Relaxed surfaces of Au2ZrRh3 (P-3m1)

Miller indices refer to the conventional cell with roughly a = 5.6 Å, c = 14.0 Å. A slab's termination, or an adsorbate's site, needn't be the most stable one. Unless it was free, the lattice is the bulk crystal's, which may come from another functional.

A (0001) slab (8 Au, 12 Rh and 4 Zr atoms), relaxed in RPBE:
24
Lattice="5.7123 0 0 -2.8561 4.947 0 0 0 26.6167" pbc="T T F"
Au 1.426 0.823 7.515
Au 4.287 0.823 7.515
Au 0 3.298 7.474
Au 2.856 3.301 7.515
Rh -1.401 2.489 9.92
Rh 1.401 2.489 9.92
Rh 0 4.915 9.92
Zr 0 0 10.039
Zr 2.856 1.649 12.083
Rh 0 1.658 12.185
Rh -1.421 4.118 12.185
Rh 1.421 4.118 12.185
Rh 1.436 0.829 14.432
Rh 4.277 0.829 14.432
Rh 2.856 3.289 14.432
Zr 0 3.298 14.534
Zr 0 0 16.578
Rh 2.856 0.032 16.697
Rh 1.455 2.458 16.697
Rh 4.257 2.458 16.697
Au 0 1.646 19.101
Au 2.856 1.649 19.143
Au -1.431 4.124 19.101
Au 1.431 4.124 19.101

A (0001) slab with CO added as an adsorbate (8 Au, 1 C, 1 O, 12 Rh and 4 Zr atoms), relaxed in RPBE with the first 16 atoms held:
26
Lattice="5.7123 0 0 -2.8561 4.947 0 0 0 26.6167" pbc="T T F"
Au 0 3.298 6.224
Au 1.426 0.823 6.265
Au 4.287 0.823 6.265
Au 2.856 3.301 6.265
Rh -1.401 2.489 8.67
Rh 1.401 2.489 8.67
Rh 0 4.915 8.67
Zr 0 0 8.789
Zr 2.856 1.649 10.833
Rh 0 1.658 10.935
Rh -1.421 4.118 10.935
Rh 1.421 4.118 10.935
Rh 1.436 0.829 13.182
Rh 4.277 0.829 13.182
Rh 2.856 3.289 13.182
Zr 0 3.298 13.284
Zr -2.842 4.939 15.336
Rh 1.455 2.458 15.43
Rh 2.833 0.021 15.458
Rh 4.255 2.484 15.459
Au 0.02 1.632 17.795
Au 2.869 1.643 17.842
Au 1.454 4.116 17.796
Au -1.401 4.108 18.044
C -1.374 4.097 20.163
O -1.746 4.324 21.226
